Relaxed structures: I41/a SrWO4(112) on P63mc CdSe(11-20)

1 cell of SrWO4(112) on 1 of CdSe(11-20), with [11-1] along [0001]; the film is strained by +0.0% and −1.9% in the plane and +1.0% along its normal. The learned potential PET-MAD placed the film on the substrate, for up to three pairs of terminations. DFT then relaxed up to 6 Å on each side of the interface, with the rest of the substrate held and the rest of the film rigid, and the same atoms of each slab alone.

The interface (22 Cd, 48 O, 22 Se, 12 Sr and 12 W atoms), relaxed in r2SCAN+rVV10:
116
Lattice="7.0487 0 0 0 7.4971 0 0 0 56" pbc="T T F"
Se 0.739 2.359 6.578
Se 4.264 5.131 6.578
Cd 3.142 2.926 7.274
Cd 6.669 4.565 7.273
Cd 7.027 1.241 8.819
Cd 3.5 6.252 8.819
Se 4.348 1.275 8.914
Se 0.823 6.218 8.913
Se 0.837 2.482 11.027
Se 4.361 5.013 11.028
Cd 3.493 2.511 11.094
Cd 7.017 4.984 11.094
Se 4.394 1.25 13.214
Cd 7.047 1.25 13.214
Se 0.87 6.248 13.214
Cd 3.523 6.248 13.214
Se 0.87 2.499 15.378
Cd 3.523 2.499 15.378
Se 4.394 4.998 15.378
Cd 7.047 4.998 15.378
Se 4.394 1.25 17.543
Cd 7.047 1.25 17.543
Se 0.87 6.248 17.543
Cd 3.523 6.248 17.543
Se 0.87 2.499 19.707
Cd 3.523 2.499 19.707
Se 4.394 4.998 19.707
Cd 7.047 4.998 19.707
Se 4.394 1.25 21.871
Cd 7.047 1.25 21.871
Se 0.87 6.248 21.871
Cd 3.523 6.248 21.871
Se 0.841 2.517 24.044
Cd 3.491 2.491 24.007
Cd 7.005 5 24
Se 4.361 4.989 24.052
Se 0.863 6.376 26.063
Se 4.366 1.18 26.152
Cd 7.004 1.362 26.273
Cd 3.488 6.179 26.269
Cd 3.245 2.741 27.875
Cd 6.927 5.034 28.044
Se 0.745 2.591 28.436
Se 4.337 4.983 28.44
O 0.19 6.545 29.716
O 3.199 6.99 30.753
O 5.541 1.114 30.916
O 2.92 2.347 31.154
Sr 3.751 4.673 31.536
W 0.322 6.399 31.464
W 3.904 0.889 31.552
Sr 0.38 2.585 31.564
O 1.312 4.93 31.716
O 5.783 5.957 32.159
O 0.979 0.348 32.312
O 5.248 3.069 32.943
O 3.908 0.536 33.324
O 1.157 3.096 33.914
O 3.384 4.895 34.052
O 0.75 5.939 34.505
Sr 1.771 0.765 34.738
W 5.254 2.662 34.691
Sr 5.3 6.413 34.724
W 1.792 4.521 34.774
O 6.3 1.242 34.936
O 3.655 2.345 35.431
O 5.927 4.062 35.563
O 3.159 6.706 36.181
O 1.81 4.165 36.527
O 6.101 6.849 37.132
O 1.335 1.08 37.283
O 5.71 2.139 37.747
W 3.167 6.375 37.946
W 6.776 0.743 38.007
Sr 3.217 2.623 37.981
Sr 6.726 4.493 37.971
O 4.229 4.977 38.209
O 1.558 6.043 38.665
O 3.839 0.267 38.825
O 1.086 2.957 39.426
O 6.785 0.416 39.772
O 4.027 3.1 40.376
O 6.31 4.829 40.528
O 3.637 5.888 40.991
Sr 4.652 0.745 41.215
W 1.094 2.627 41.19
Sr 1.143 6.372 41.225
W 4.703 4.491 41.251
O 2.156 1.228 41.453
O 6.533 2.295 41.91
O 1.765 4.016 42.07
O 6.061 6.706 42.67
O 4.711 4.165 43.016
O 1.954 6.849 43.621
O 4.223 1.059 43.776
O 1.58 2.166 44.295
W 6.097 6.374 44.425
W 2.622 0.739 44.508
Sr 6.101 2.641 44.478
Sr 2.589 4.477 44.495
O 0.093 4.965 44.693
O 4.519 5.981 45.162
O 6.719 0.308 45.277
O 3.987 2.855 45.946
O 2.618 0.286 46.238
O 6.861 3.068 46.891
O 2.12 4.929 47.022
Sr 0.443 0.831 47.6
O 6.578 6.014 47.591
Sr 4.141 6.246 47.64
W 4.009 2.521 47.724
W 0.519 4.508 47.733
O 5.029 1.075 48.092
O 2.39 2.135 48.318
O 4.572 3.975 48.546
O 0.72 4.221 49.414

The strained slab of I41/a SrWO4(112) alone (48 O, 12 Sr and 12 W atoms), relaxed in r2SCAN+rVV10:
72
Lattice="7.0487 0 0 0 7.4971 0 0 0 33.6" pbc="T T F"
O 0.124 6.675 6.996
O 3.293 6.927 7.868
O 5.49 1.254 8.093
O 2.849 2.316 8.326
W 3.875 0.876 8.695
W 0.318 6.391 8.678
Sr 0.386 2.569 8.798
Sr 3.741 4.649 8.763
O 1.311 4.886 8.829
O 5.759 5.965 9.373
O 1.013 0.339 9.526
O 5.26 3.106 10.167
O 3.9 0.538 10.469
O 1.152 3.093 11.119
O 3.372 4.903 11.239
O 0.746 5.932 11.698
Sr 1.781 0.758 11.928
W 5.262 2.674 11.903
Sr 5.297 6.423 11.907
W 1.788 4.52 11.975
O 6.303 1.246 12.13
O 3.656 2.348 12.621
O 5.927 4.073 12.782
O 3.165 6.71 13.383
O 1.815 4.17 13.729
O 6.106 6.854 14.333
O 1.34 1.085 14.485
O 5.716 2.144 14.948
W 3.173 6.38 15.147
W 6.782 0.747 15.209
Sr 3.222 2.628 15.182
Sr 6.731 4.498 15.172
O 4.235 4.981 15.411
O 1.564 6.048 15.867
O 3.844 0.272 16.027
O 1.091 2.962 16.627
O 6.79 0.421 16.973
O 4.033 3.105 17.578
O 6.315 4.833 17.729
O 3.642 5.892 18.193
Sr 4.658 0.749 18.417
W 1.099 2.631 18.392
Sr 1.149 6.377 18.427
W 4.708 4.496 18.453
O 2.161 1.233 18.655
O 6.539 2.299 19.112
O 1.771 4.021 19.272
O 6.067 6.71 19.872
O 4.717 4.17 20.218
O 1.959 6.854 20.822
O 4.228 1.064 20.977
O 1.585 2.171 21.497
W 6.102 6.379 21.627
W 2.628 0.743 21.71
Sr 6.107 2.646 21.679
Sr 2.594 4.481 21.697
O 0.098 4.97 21.894
O 4.525 5.986 22.363
O 6.725 0.313 22.479
O 3.993 2.86 23.147
O 2.624 0.29 23.44
O 6.866 3.072 24.092
O 2.126 4.934 24.224
Sr 0.449 0.836 24.802
O 6.583 6.019 24.793
Sr 4.146 6.251 24.842
W 4.014 2.525 24.925
W 0.524 4.512 24.935
O 5.034 1.08 25.294
O 2.396 2.139 25.519
O 4.578 3.98 25.748
O 0.726 4.226 26.616
